Relaxed point defects in CuLiAlGaS4 (I-4)

Each is one defect in a periodic cell, named by the atoms that it adds and removes. Nearby atoms may have rearranged, and its site needn't be the most stable one. Unless it was free, the lattice is the bulk crystal's, which may come from another functional.

S in place of one Li atom (Al6Cu6Ga6Li5S25, charge +1), loosely relaxed in r2SCAN:
48
Lattice="2.6978 -8.0934 -5.2339 2.6978 8.0934 -5.2339 8.0934 -2.6978 5.2339" pbc="T T T"
S 4.836 2.241 -8.185
Li 5.383 -2.721 -7.859
Ga 8.172 -0.055 -7.817
S 4.018 -4.115 -6.47
S 6.746 -1.277 -6.527
S 3.859 1.251 -6.508
Al 5.427 -5.373 -5.228
Cu 2.703 -2.686 -5.199
Cu 8.06 -2.71 -5.248
Al 10.792 -0.075 -5.246
Al 5.469 0.011 -5.212
S 4.223 -6.92 -4.055
S 12.059 -4.042 -3.972
S 9.469 -1.384 -3.972
S 4.127 -1.314 -3.985
S 6.688 1.424 -3.991
S 4.126 4.035 -3.98
S 6.673 -4.007 -3.946
Ga 10.657 -2.817 -2.688
Li 8.089 0.038 -2.653
Li 8.044 -5.431 -2.621
Ga 5.413 -2.653 -2.594
Li 2.72 0.03 -2.608
Ga 5.389 2.714 -2.612
Li 8.11 5.38 -2.593
Ga 10.753 2.791 -2.531
S 9.504 -9.401 -1.256
S 4.135 -3.93 -1.276
S 1.393 -1.425 -1.272
S 6.764 -1.368 -1.279
S 4.089 1.426 -1.258
S 9.452 1.427 -1.277
S 6.715 3.984 -1.26
S 6.731 -6.84 -1.232
S 9.419 -4.035 -1.232
Cu 5.412 -5.346 -0.023
Al 2.768 -2.72 -0.002
Al 8.083 -2.668 0.005
Cu 5.42 -0.002 0.009
Cu 10.759 0.041 0.038
Al 8.064 2.685 0.002
Cu 10.811 5.303 -0.049
S 9.307 -6.658 1.255
S 6.821 -4.059 1.268
S 4.037 -1.347 1.277
S 9.385 -1.321 1.279
S 6.81 1.326 1.29
Ga 8.096 0.007 2.629

S in place of one Li atom (Al6Cu6Ga6Li5S25, charge -1), loosely relaxed in r2SCAN:
48
Lattice="2.6978 -8.0934 -5.2339 2.6978 8.0934 -5.2339 8.0934 -2.6978 5.2339" pbc="T T T"
Li 5.421 -2.73 -7.891
S 4.092 -4.144 -6.494
S 6.793 -1.35 -6.526
S 3.986 1.115 -6.402
Cu 2.95 -2.524 -5.365
Cu 8.057 -2.801 -5.254
Cu 2.78 -8.086 -5.172
Al 5.408 -5.463 -5.174
Al 5.481 -0.06 -5.232
Cu 2.72 2.662 -5.235
Al 10.913 -0.09 -4.981
S 12.075 -4.039 -3.964
S 9.427 -1.492 -3.987
S 6.734 1.356 -3.98
S 4.149 3.99 -3.99
S 4.184 -6.806 -3.884
S 6.705 -4.093 -3.928
S 4.215 -1.363 -3.907
S 12.242 0.231 -3.136
Ga 5.465 -8.123 -2.591
Ga 5.429 -2.764 -2.571
Ga 10.763 -2.719 -2.619
Li 2.727 -0.008 -2.626
Li 8.158 -0.009 -2.634
Ga 5.414 2.649 -2.642
Li 8.066 -5.493 -2.538
Li 8.057 5.47 -2.508
S 4.093 -4.035 -1.298
S 9.412 -3.962 -1.286
S 6.75 -1.397 -1.29
S 4.089 1.396 -1.265
S 9.521 1.453 -1.298
S 6.728 3.922 -1.274
S 9.517 -9.382 -1.206
S 6.784 -6.946 -1.155
S 1.384 -1.402 -1.231
Cu 5.464 -5.394 -0.028
Al 2.768 -2.757 -0.029
Al 8.079 -2.656 0.012
Cu 5.417 -0.021 0.014
Al 8.118 2.675 -0.001
S 9.272 -6.131 0.912
S 6.705 -3.92 1.292
S 4.019 -1.369 1.266
S 9.379 -1.315 1.29
S 6.836 1.316 1.284
Ga 8.052 -5.204 2.621
Ga 8.096 -0.007 2.662

S in place of one Li atom (Al6Cu6Ga6Li5S25, charge -3), loosely relaxed in r2SCAN:
48
Lattice="2.6978 -8.0934 -5.2339 2.6978 8.0934 -5.2339 8.0934 -2.6978 5.2339" pbc="T T T"
Li 5.449 -2.683 -7.932
S 4.957 1.184 -7.166
S 6.956 -1.416 -6.54
S 4.063 -3.962 -6.44
Al 5.496 -5.36 -5.374
Al 5.539 0.031 -5.441
Cu 8.289 -2.73 -5.254
Al 10.729 0.037 -5.076
S 4.315 -6.766 -4.162
S 6.747 -3.999 -4.071
S 4.202 4.065 -4.072
S 12.108 -4.028 -4.026
S 4.255 -1.306 -4.045
S 6.81 1.373 -4.041
S 9.561 -1.424 -3.863
Li 2.708 0.18 -2.911
Ga 5.512 2.722 -2.763
Ga 5.405 -8.11 -2.699
Li 7.887 -5.493 -2.715
Ga 5.487 -2.661 -2.678
Li 8.158 -0.008 -2.606
Ga 10.556 -7.791 -2.373
Ga 11.016 -2.646 -2.426
S 9.369 -4.324 -1.5
S 4.131 -3.959 -1.408
S 1.424 -1.345 -1.362
S 4.168 1.466 -1.432
S 6.826 4.023 -1.403
S 6.699 -6.866 -1.254
S 6.847 -1.445 -1.296
S 9.441 1.527 -1.303
S 9.386 -9.279 -1.117
S 10.548 -1.798 -0.399
Al 2.798 -2.682 -0.149
Al 8.47 -2.663 -0.126
Cu 5.464 -0.013 -0.119
Cu 5.476 -5.264 -0.047
Cu 0.066 0.011 -0.028
Al 8.086 2.756 -0.017
Cu 10.707 -5.331 0.073
Cu 10.424 0.301 0.357
S 6.972 -3.975 1.173
S 4.057 -1.33 1.174
S 6.705 1.431 1.196
S 9.394 -6.742 1.364
S 9.013 -1.076 1.665
Li 5.563 -2.613 2.53
Ga 8.142 -5.33 2.568

S in place of one Li atom (Al6Cu6Ga6Li5S25, charge -2, atomic moments summing to 0.7 μB), loosely relaxed in r2SCAN:
48
Lattice="2.6978 -8.0934 -5.2339 2.6978 8.0934 -5.2339 8.0934 -2.6978 5.2339" pbc="T T T"
Li 5.415 -2.667 -7.902
S 4.813 1.159 -7.206
S 6.917 -1.377 -6.533
S 4.051 -4.022 -6.449
Al 5.486 0.028 -5.425
Al 5.456 -5.391 -5.306
Cu 8.222 -2.736 -5.258
Cu 2.681 -2.663 -5.143
Al 10.772 0.028 -5.104
S 4.264 -6.794 -4.053
S 12.084 -4.048 -4.053
S 6.729 1.413 -4.069
S 6.735 -4.021 -4.037
S 4.255 -1.327 -4.028
S 4.177 4.12 -4.037
S 9.533 -1.413 -3.912
Li 2.752 0.123 -2.839
Ga 5.468 -8.138 -2.672
Li 7.945 -5.465 -2.676
Li 8.115 0.031 -2.682
Ga 5.445 2.733 -2.734
Ga 5.502 -2.668 -2.647
Ga 10.883 -2.721 -2.54
S 9.436 -4.253 -1.438
S 4.132 -3.954 -1.388
S 4.14 1.448 -1.377
S 9.407 1.541 -1.365
S 6.78 4.023 -1.392
S 1.417 -1.353 -1.348
S 6.886 -1.421 -1.304
S 6.728 -6.856 -1.241
S 9.412 -9.324 -1.148
S 10.772 -1.64 -0.451
Al 2.798 -2.675 -0.13
Al 8.51 -2.602 -0.117
Cu 5.485 -0.014 -0.111
Cu 5.48 -5.267 -0.039
Cu 0.079 -0.005 -0.018
Al 8.063 2.742 -0.049
Cu 10.43 0.415 0.313
S 7.002 -3.961 1.139
S 4.079 -1.333 1.183
S 6.729 1.41 1.219
S 9.411 -6.747 1.356
S 9.123 -1.122 1.596
Ga 8.151 -5.318 2.544
Li 5.553 -2.666 2.522
Ga 7.888 0.226 2.814

S in place of one Cu atom (Al6Cu5Ga6Li6S25, charge +1), relaxed in r2SCAN:
48
Lattice="2.6978 -8.0934 -5.2339 2.6978 8.0934 -5.2339 8.0934 -2.6978 5.2339" pbc="T T T"
Li 5.352 -2.694 -7.947
Ga 8.118 -0.163 -7.796
Li 5.282 2.685 -7.825
S 4.014 -4.047 -6.517
S 6.707 -1.33 -6.523
S 3.984 1.242 -6.494
Al 5.474 -5.29 -5.348
Cu 8.078 -2.687 -5.245
Al 5.374 -0.013 -5.231
Cu 8.114 2.671 -5.176
Al 5.5 5.239 -5.183
Al 10.663 0.056 -5.123
S 4.169 -6.707 -4.046
S 6.692 -4.021 -3.963
S 4.109 -1.39 -3.974
S 6.683 1.326 -3.954
S 4.119 3.975 -3.96
S 11.954 -4.053 -3.92
S 9.433 -1.368 -3.919
Li 2.728 0.058 -2.69
Li 8.073 -5.407 -2.606
Ga 5.383 -2.71 -2.626
Ga 10.725 -2.745 -2.594
Ga 5.419 2.669 -2.619
Ga 10.772 2.678 -2.564
Li 8.064 -0.002 -2.535
Li 8.117 5.381 -2.526
S 1.627 -1.598 -1.386
S 9.409 -9.173 -1.252
S 6.658 -6.829 -1.291
S 4.117 -4.096 -1.298
S 4.074 1.406 -1.286
S 6.692 3.983 -1.273
S 9.398 -3.997 -1.228
S 6.672 -1.445 -1.246
S 9.456 1.434 -1.214
S 0.498 0.452 -0.442
Cu 10.758 -5.385 0.019
Al 8.049 -2.704 0.024
Cu 5.361 -0.026 -0.006
Cu 10.775 -0.028 0.005
Al 8.041 2.717 0.027
S 6.736 1.331 1.237
S 9.334 -6.71 1.281
S 6.802 -4.067 1.342
S 4.012 -1.38 1.284
S 9.323 -1.312 1.274
Ga 8.108 0.118 2.553

S in place of one Ga atom (Al6Cu6Ga5Li6S25, charge +1), relaxed in r2SCAN:
48
Lattice="2.6978 -8.0934 -5.2339 2.6978 8.0934 -5.2339 8.0934 -2.6978 5.2339" pbc="T T T"
Cu 5.39 0.001 -10.456
Li 5.412 -2.712 -7.854
Ga 8.09 0 -7.849
S 4.043 -4.127 -6.498
S 6.776 -1.285 -6.495
S 4.007 1.286 -6.519
Al 5.354 -0.016 -5.277
Al 5.385 -5.372 -5.186
Cu 2.712 -2.704 -5.233
Cu 8.122 -2.686 -5.215
S 6.701 1.391 -4.056
S 4.041 4.03 -4.11
S 4.113 -6.779 -3.966
S 12.084 -4.021 -3.954
S 4.117 -1.365 -3.965
S 9.516 -1.373 -3.964
S 6.687 -4.015 -3.943
Li 2.694 -5.399 -2.628
Li 8.099 -5.396 -2.604
Ga 5.401 -2.685 -2.614
Ga 10.784 -2.712 -2.615
Li 2.704 0.007 -2.63
Li 8.078 -0.003 -2.631
S 5.39 2.672 -2.597
Li 8.099 5.38 -2.618
S 9.466 -9.383 -1.269
S 6.73 -6.826 -1.267
S 4.075 -3.978 -1.29
S 9.47 -3.986 -1.265
S 1.311 -1.397 -1.283
S 6.729 -1.412 -1.267
S 9.432 1.439 -1.306
S 4.092 1.359 -1.158
S 6.731 4.009 -1.162
Al 2.701 -2.682 -0.059
Al 8.11 -8.101 0.003
Cu 5.422 -5.416 -0.021
Al 8.104 -2.699 -0.008
Cu 5.391 -0.047 0.049
Cu 10.722 0.032 -0.045
Al 8.117 2.667 0.058
S 9.381 -6.723 1.265
S 6.812 -4.064 1.253
S 3.958 -1.356 1.283
S 9.378 -1.329 1.266
S 6.814 1.313 1.298
Ga 8.102 -5.385 2.594
Ga 8.105 -0.016 2.632

S in place of one Al atom (Al5Cu6Ga6Li6S25, charge +1), loosely relaxed in r2SCAN:
48
Lattice="2.6978 -8.0934 -5.2339 2.6978 8.0934 -5.2339 8.0934 -2.6978 5.2339" pbc="T T T"
Cu 5.395 0 -10.457
Li 5.367 -2.727 -7.854
S 4.017 -4.14 -6.497
S 6.873 -1.401 -6.529
S 3.938 1.38 -6.486
S 5.366 -0.009 -5.258
Al 5.397 -5.422 -5.239
Cu 8.145 -2.721 -5.238
Al 10.795 -0.018 -5.231
S 4.125 -6.792 -3.955
S 6.68 -4.04 -3.977
S 4.016 -1.461 -3.957
S 6.759 1.481 -3.964
S 4.117 4.039 -3.981
S 12.08 -4.019 -3.947
S 9.504 -1.372 -3.95
Ga 5.44 -8.099 -2.63
Li 2.733 -5.407 -2.627
Li 8.091 -5.402 -2.617
Ga 5.416 -2.727 -2.616
Ga 10.772 -2.717 -2.62
Li 2.67 0.024 -2.615
Li 8.089 -0.006 -2.621
Ga 5.376 2.731 -2.605
S 9.463 -9.382 -1.262
S 6.731 -6.821 -1.256
S 4.063 -3.976 -1.279
S 9.464 -3.983 -1.26
S 1.319 -1.408 -1.27
S 6.715 -1.414 -1.29
S 4.077 1.408 -1.288
S 9.444 1.43 -1.277
S 6.748 3.979 -1.277
Cu 5.417 -5.353 0.007
Cu 10.768 -5.448 0.022
Al 2.701 -2.68 -0.012
Al 8.087 -2.687 -0.015
Cu 5.403 0.002 -0.006
Cu 10.739 0.027 0.002
Al 8.092 2.698 0.023
S 9.366 -6.749 1.296
S 6.825 -4.058 1.269
S 4.005 -1.334 1.256
S 9.352 -1.32 1.269
S 6.802 1.329 1.272
Ga 8.096 -5.391 2.624
Li 5.409 -2.693 2.611
Ga 8.07 -0.002 2.621

Li in place of one S atom (Al6Cu6Ga6Li7S23, charge +1), relaxed in r2SCAN:
48
Lattice="2.6978 -8.0934 -5.2339 2.6978 8.0934 -5.2339 8.0934 -2.6978 5.2339" pbc="T T T"
Li 5.508 -2.817 -7.705
Li 4.589 3.495 -6.946
S 6.876 -1.103 -6.731
S 4.091 1.238 -6.658
S 4.13 -4.321 -6.315
Cu 8.073 -2.621 -5.427
Al 5.507 -0.013 -5.341
Cu 2.737 2.629 -5.268
Cu 2.8 -2.763 -5.232
Al 5.55 -5.62 -5.026
S 4.221 -1.373 -4.055
S 6.78 -3.998 -4.02
S 9.516 -1.416 -4.042
S 6.724 1.362 -4.016
S 4.19 3.994 -4.033
S 12.087 -4.17 -3.897
Li 2.559 -6.326 -3.777
Ga 5.348 -7.66 -2.992
Ga 10.749 -2.759 -2.671
Ga 5.475 -2.694 -2.672
Li 2.81 -0.058 -2.656
Li 8.13 -0.021 -2.684
Li 8.183 -5.382 -2.642
Ga 5.436 2.644 -2.636
Li 8.094 5.443 -2.554
S 6.765 -6.738 -1.326
S 4.119 -3.948 -1.302
S 1.404 -1.467 -1.298
S 6.814 -1.442 -1.311
S 4.153 1.328 -1.26
S 9.519 1.375 -1.308
S 6.765 3.912 -1.272
S 9.537 -4.024 -1.241
S 9.569 -9.375 -1.142
Cu 10.494 4.968 -0.281
Al 8.028 -8.066 -0.058
Cu 5.426 -5.375 -0.022
Al 8.151 -2.713 -0.019
Cu 5.513 -0.065 -0.004
Al 8.11 2.597 -0.005
Al 2.846 -2.639 0.072
S 9.389 -6.755 1.255
S 6.812 -4.021 1.265
S 9.464 -1.381 1.269
S 4.031 -1.236 1.306
S 6.894 1.238 1.319
Ga 8.06 -5.363 2.564
Ga 8.227 -0.051 2.657

Li in place of one S atom (Al6Cu6Ga6Li7S23, charge +3), loosely relaxed in r2SCAN:
48
Lattice="2.6978 -8.0934 -5.2339 2.6978 8.0934 -5.2339 8.0934 -2.6978 5.2339" pbc="T T T"
Li 5.37 -2.791 -8.048
Ga 8.377 -0.478 -7.418
Li 4.71 3.253 -7.089
S 4.041 1.143 -6.574
S 6.653 -1.478 -6.512
S 4.083 -4.115 -6.429
Al 6.082 -4.774 -5.704
Cu 8.045 -2.891 -5.279
Cu 2.735 2.6 -5.294
Cu 2.714 -2.652 -5.194
Al 5.372 -0.063 -5.221
Cu 8.09 2.717 -5.213
Al 10.767 -0.015 -5.137
Li 3.031 -5.519 -4.724
S 12.037 -4.1 -3.973
S 9.48 -1.477 -4.018
S 6.763 1.258 -4.042
S 4.181 3.931 -4.029
S 4.107 -1.38 -3.917
S 6.74 -4.064 -3.759
Ga 5.536 2.601 -2.743
Li 8.147 -5.539 -2.551
Ga 10.73 -2.797 -2.636
Li 8.138 -0.074 -2.621
Li 2.733 0.024 -2.576
Ga 5.396 -2.63 -2.548
S 9.445 -4.044 -1.256
S 4.18 1.44 -1.288
S 9.515 1.368 -1.296
S 6.766 3.929 -1.339
S 9.586 -9.284 -1.171
S 6.692 -6.874 -1.205
S 4.096 -3.974 -1.249
S 1.381 -1.417 -1.248
S 6.745 -1.392 -1.221
Cu 10.45 5.051 -0.326
Al 8.115 -2.717 -0.003
Cu 5.483 0.041 0.029
Al 8.109 2.624 -0.041
Al 2.752 -2.694 0.053
S 9.381 -6.709 1.293
S 6.812 -4.071 1.263
S 9.448 -1.372 1.259
S 4.008 -1.252 1.269
S 6.865 1.308 1.302
Ga 8.206 -0.016 2.539
Ga 8.065 -5.335 2.644
Li 5.489 -2.669 2.632

Li in place of one S atom (Al6Cu6Ga6Li7S23, charge -1), relaxed in r2SCAN:
48
Lattice="2.6978 -8.0934 -5.2339 2.6978 8.0934 -5.2339 8.0934 -2.6978 5.2339" pbc="T T T"
Li 5.579 -2.594 -7.868
Ga 7.666 0.417 -7.601
S 4.002 -3.875 -6.696
S 4.147 1.255 -6.522
S 6.806 -1.378 -6.265
Cu 2.772 2.651 -5.269
Al 4.992 -5.317 -5.172
Cu 8.118 2.685 -5.189
Al 5.465 5.32 -5.228
Cu 8.158 -2.8 -5.087
Al 5.409 -0.076 -5.149
S 6.603 -4.065 -3.96
S 12.115 -4.026 -3.971
S 4.144 3.991 -3.978
S 4.061 -1.371 -3.885
S 9.589 -1.384 -3.923
S 6.692 1.35 -3.911
Li 3.117 -5.747 -2.925
Li 8.048 -5.397 -2.624
Ga 5.405 -2.733 -2.605
Ga 10.849 -2.697 -2.571
Li 8.109 -0.041 -2.599
Li 2.707 0.093 -2.633
Ga 5.397 2.674 -2.569
S 9.468 -9.282 -1.345
S 4.079 -4.063 -1.301
S 9.454 -3.946 -1.264
S 1.367 -1.435 -1.274
S 9.509 1.412 -1.273
S 6.765 3.997 -1.271
S 6.676 -1.407 -1.237
S 3.96 1.547 -1.225
S 6.831 -6.784 -1.143
Cu 10.491 5.222 -0.338
Cu 10.773 -5.39 0.005
Al 8.083 -2.669 0.001
Cu 5.253 0.026 -0.023
Al 8.115 2.702 -0.021
Al 8.154 -8.066 0.058
Li 2.3 0.214 0.318
S 9.368 -1.28 1.243
S 6.773 1.355 1.189
S 6.837 -4.044 1.307
S 3.837 -1.279 1.268
S 9.503 -6.781 1.352
Ga 8.128 -5.434 2.575
Li 5.33 -2.599 2.565
Ga 8.112 0.128 2.562

Li in place of one S atom (Al6Cu6Ga6Li7S23, charge -3), loosely relaxed in r2SCAN:
48
Lattice="2.6978 -8.0934 -5.2339 2.6978 8.0934 -5.2339 8.0934 -2.6978 5.2339" pbc="T T T"
Li 5.602 -2.575 -7.92
S 4.052 -3.924 -6.825
S 4.127 1.281 -6.453
S 6.835 -1.329 -6.322
Cu 2.81 -2.612 -5.367
Al 4.747 -5.399 -5.157
Al 5.472 -0.036 -5.156
Cu 2.746 2.672 -5.176
Cu 8.095 -2.77 -5.06
S 2.137 -4.358 -4.059
S 6.478 -4.082 -3.991
S 4.196 3.99 -3.958
S 12.074 -3.993 -3.936
S 4.092 -1.308 -3.925
S 9.635 -1.34 -3.913
S 6.775 1.381 -3.945
Ga 10.522 2.167 -3.103
Li 3.185 -5.799 -2.63
Li 7.979 -5.307 -2.596
Ga 5.375 -2.699 -2.619
Li 2.622 0.027 -2.644
Li 8.184 0.024 -2.566
Ga 5.429 2.633 -2.561
Li 7.935 5.537 -2.595
Ga 10.832 -2.663 -2.538
Ga 5.124 -7.592 -2.416
S 9.407 -9.31 -1.304
S 1.315 -1.545 -1.345
S 6.68 -1.352 -1.305
S 3.947 1.526 -1.286
S 4.121 -3.999 -1.234
S 9.421 -3.911 -1.233
S 6.718 3.982 -1.194
S 6.965 -6.764 -1.078
S 9.381 1.385 -1.045
Cu 10.484 5.126 -0.42
Cu 5.236 0.035 -0.07
Cu 5.538 -5.344 0.031
Al 2.706 -2.719 -0.026
Al 7.994 -2.631 0.026
Li 2.351 0.144 0.098
Al 8.037 2.677 0.097
Al 8.368 -7.906 0.263
S 6.714 -3.847 1.342
S 9.314 -1.29 1.266
S 3.813 -1.241 1.272
S 6.641 1.36 1.287
Ga 8.023 0.08 2.585

Li in place of one S atom (Al6Cu6Ga6Li7S23, charge +2, atomic moments summing to 0.5 μB), loosely relaxed in r2SCAN:
48
Lattice="2.6978 -8.0934 -5.2339 2.6978 8.0934 -5.2339 8.0934 -2.6978 5.2339" pbc="T T T"
Li 5.413 -2.733 -7.977
Ga 7.955 0.032 -7.856
Li 4.791 3.181 -7.137
S 6.737 -1.434 -6.506
S 4.032 1.125 -6.539
S 4.084 -4.122 -6.413
Al 6.108 -4.746 -5.713
Cu 8.029 -2.909 -5.28
Cu 2.752 2.608 -5.278
Cu 2.703 -2.681 -5.155
Al 5.408 -0.117 -5.243
Al 10.72 -0.037 -5.21
Li 3.12 -5.619 -4.677
S 6.762 1.255 -4.053
S 12.034 -4.125 -3.957
S 9.481 -1.497 -4.022
S 4.179 3.947 -4.016
S 4.118 -1.393 -3.902
S 6.743 -4.074 -3.743
Ga 5.537 2.595 -2.754
Ga 10.735 -2.791 -2.629
Li 8.142 -0.078 -2.64
Li 2.743 0.024 -2.564
Li 8.155 -5.537 -2.522
Ga 5.403 -2.644 -2.53
S 6.706 -6.863 -1.252
S 1.391 -1.444 -1.26
S 4.185 1.449 -1.282
S 9.516 1.354 -1.291
S 6.768 3.906 -1.325
S 9.613 -9.312 -1.153
S 4.119 -3.988 -1.223
S 9.455 -4.042 -1.231
S 6.761 -1.395 -1.219
Cu 10.499 5.033 -0.274
Cu 5.467 -5.41 0.017
Al 8.11 -2.723 0.018
Al 8.106 2.601 -0.033
Al 2.784 -2.682 0.065
Cu 5.434 -0.012 0.057
S 9.362 -6.764 1.283
S 6.806 -4.052 1.308
S 9.448 -1.372 1.271
S 3.972 -1.254 1.303
S 6.856 1.285 1.305
Ga 8.077 -5.364 2.633
Ga 8.202 -0.022 2.56
Li 5.427 -2.62 2.669

Li in place of one S atom (Al6Cu6Ga6Li7S23, charge -2, atomic moments summing to 0.5 μB), loosely relaxed in r2SCAN:
48
Lattice="2.6978 -8.0934 -5.2339 2.6978 8.0934 -5.2339 8.0934 -2.6978 5.2339" pbc="T T T"
Li 5.601 -2.535 -7.927
Li 5.844 2.317 -7.596
S 4.068 -3.944 -6.874
S 6.835 -1.229 -6.368
S 4.059 1.258 -6.435
Cu 2.811 -2.637 -5.381
Al 5.399 5.376 -5.214
Al 4.681 -5.242 -5.096
Cu 8.065 -2.701 -5.104
Al 5.433 -0.019 -5.146
S 2.434 -4.55 -4.138
S 6.429 -4.057 -3.999
S 12.059 -4.014 -3.965
S 4.141 3.996 -3.964
S 4.076 -1.321 -3.926
S 9.652 -1.323 -3.928
S 6.699 1.394 -3.904
Ga 10.685 2.229 -3.061
Li 2.619 0.04 -2.668
Li 7.951 -5.345 -2.624
Ga 5.345 -2.682 -2.584
Ga 10.804 -2.692 -2.561
Li 8.142 -0.009 -2.593
Li 7.952 5.503 -2.59
Ga 5.207 -7.59 -2.482
Ga 5.35 2.659 -2.541
S 9.429 -9.318 -1.315
S 1.34 -1.543 -1.341
S 6.678 -1.372 -1.28
S 4.149 -3.982 -1.15
S 9.411 -3.963 -1.248
S 9.382 1.418 -1.169
S 3.883 1.527 -1.245
S 6.665 3.994 -1.207
S 6.962 -6.782 -1.041
Cu 10.474 5.094 -0.443
Cu 5.224 0.042 -0.066
Al 8.001 -2.679 0.024
Cu 10.782 0.017 0.009
Al 8.03 2.683 0.034
Cu 5.534 -5.389 0.094
Li 2.405 0.163 0.071
Al 8.456 -7.893 0.3
S 9.312 -1.293 1.227
S 6.661 1.358 1.246
S 3.824 -1.236 1.302
S 6.759 -3.919 1.381
Ga 8.019 0.06 2.542

Cu in place of one S atom (Al6Cu7Ga6Li6S23, charge +3), loosely relaxed in r2SCAN:
48
Lattice="2.6978 -8.0934 -5.2339 2.6978 8.0934 -5.2339 8.0934 -2.6978 5.2339" pbc="T T T"
Li 5.286 -2.739 -8.032
Li 5.347 2.726 -7.808
Ga 8.408 -0.555 -7.248
S 3.933 -3.97 -6.48
S 6.534 -1.387 -6.515
S 3.999 1.283 -6.54
Al 5.75 -4.767 -5.601
Cu 8.059 -2.636 -5.294
Al 5.295 0.03 -5.198
Cu 8.08 2.703 -5.194
Al 5.364 5.241 -5.197
Al 10.841 0.048 -5.122
S 11.994 -4.011 -3.957
S 9.481 -1.348 -3.984
S 6.713 1.304 -3.986
S 4.044 -1.321 -3.916
S 4.081 3.928 -3.94
S 6.71 -3.929 -3.84
Li 2.597 0.082 -2.749
Ga 5.514 2.677 -2.708
Li 8.05 -5.424 -2.559
Ga 10.713 -2.691 -2.606
Ga 5.333 -2.59 -2.558
Li 8.113 -0.01 -2.569
Ga 10.746 2.711 -2.642
Li 8.226 5.354 -2.503
S 4.083 -4.007 -1.27
S 9.383 -3.94 -1.266
S 4.016 1.537 -1.251
S 9.468 1.459 -1.257
S 6.685 3.986 -1.275
S 9.514 -9.279 -1.207
S 6.692 -6.858 -1.189
S 1.359 -1.404 -1.176
S 6.664 -1.343 -1.225
Cu 10.462 5.154 -0.275
Cu 3.023 -0.166 -0.221
Cu 10.711 -5.259 0.039
Al 8.042 -2.654 0.005
Cu 10.77 -0.01 -0.05
Al 8.058 2.698 0.005
Cu 5.475 0.076 0.07
S 9.328 -1.262 1.235
S 9.42 -6.659 1.322
S 6.788 -4.056 1.269
S 6.78 1.394 1.329
S 3.965 -1.403 1.361
Ga 8.103 0.045 2.598

Cu in place of one S atom (Al6Cu7Ga6Li6S23, charge -1), loosely relaxed in r2SCAN:
48
Lattice="2.6978 -8.0934 -5.2339 2.6978 8.0934 -5.2339 8.0934 -2.6978 5.2339" pbc="T T T"
Li 5.544 -2.624 -7.815
Ga 7.546 0.667 -7.302
S 4.014 -4.041 -6.616
S 4.09 1.24 -6.469
S 6.805 -1.353 -6.246
Al 5.186 -5.555 -5.354
Al 10.859 -0.035 -5.181
Cu 2.749 2.69 -5.247
Cu 8.134 2.651 -5.233
Cu 8.108 -2.854 -5.097
Al 5.38 -0.085 -5.119
Cu 4.823 -7.665 -4.412
S 6.541 -4.17 -3.998
S 12.169 -3.996 -3.983
S 4.156 4.056 -4.01
S 4.04 -1.406 -3.886
S 9.57 -1.426 -3.929
S 6.718 1.346 -3.933
Li 2.958 -5.704 -2.78
Li 8.079 -5.408 -2.671
Ga 5.474 2.767 -2.659
Ga 5.38 -2.784 -2.634
Ga 10.858 -2.725 -2.579
Li 8.113 -0.053 -2.606
Li 2.691 0.072 -2.586
S 9.447 -9.334 -1.373
S 4.127 1.518 -1.392
S 4.055 -4.04 -1.277
S 9.48 -4.003 -1.28
S 6.698 -1.468 -1.289
S 1.31 -1.427 -1.346
S 9.494 1.407 -1.29
S 6.801 4.05 -1.294
S 6.908 -6.782 -1.149
Al 2.719 -2.672 -0.066
Cu 5.327 0.013 -0.074
Cu 10.784 -5.446 0.006
Al 8.096 -2.715 -0.025
Al 8.153 2.739 -0.041
S 9.365 -1.31 1.224
S 3.754 -1.14 1.166
S 6.81 1.361 1.16
S 9.491 -6.83 1.344
S 6.82 -4.05 1.281
Li 5.272 -2.521 2.475
Ga 8.086 0.072 2.538
Ga 8.121 -5.447 2.558
Cu 8.012 -2.688 5.018

Cu in place of one S atom (Al6Cu7Ga6Li6S23, charge -3), relaxed in r2SCAN:
48
Lattice="2.6978 -8.0934 -5.2339 2.6978 8.0934 -5.2339 8.0934 -2.6978 5.2339" pbc="T T T"
Li 5.562 -2.532 -7.984
Ga 7.809 0.028 -7.88
S 4.097 -3.901 -6.774
S 4.11 1.28 -6.531
S 6.733 -1.401 -6.281
Al 5.174 -5.277 -5.275
Cu 2.76 -2.697 -5.319
Al 5.377 -0.045 -5.173
Cu 8.163 -2.755 -5.107
Cu 4.237 -7.206 -4.569
S 9.556 -1.336 -3.958
S 6.679 1.382 -3.972
S 4.146 4.035 -4.024
S 11.965 -4.057 -3.941
S 6.642 -4.02 -3.945
S 4.035 -1.348 -3.878
Li 3.097 -5.619 -2.911
Li 8 -5.418 -2.559
Ga 5.399 -2.706 -2.587
Ga 10.781 -2.655 -2.583
Li 8.079 -0.002 -2.601
Ga 5.424 2.746 -2.623
Li 2.71 0.145 -2.503
S 9.35 -9.378 -1.536
S 6.674 -6.875 -1.257
S 4.074 -3.993 -1.274
S 9.455 -3.946 -1.271
S 6.765 4.011 -1.263
S 6.714 -1.431 -1.219
S 9.372 1.367 -1.214
S 4.12 1.562 -1.244
S 1.473 -0.825 -0.787
Cu 10.2 5.215 -0.32
Al 8.118 -8.118 -0.119
Al 2.671 -2.599 -0.052
Cu 5.502 -5.339 0.036
Cu 5.282 -0.032 0.027
Cu 10.8 -0.014 -0.026
Al 8.031 2.623 -0.007
Al 8.06 -2.756 0.077
S 9.638 -7.016 0.988
S 7.07 -4.257 1.344
S 4.032 -1.459 1.348
S 9.379 -1.324 1.265
S 6.721 1.329 1.287
Li 5.484 -2.924 2.422
Ga 8.126 0.064 2.583
Ga 8.774 -5.729 2.954
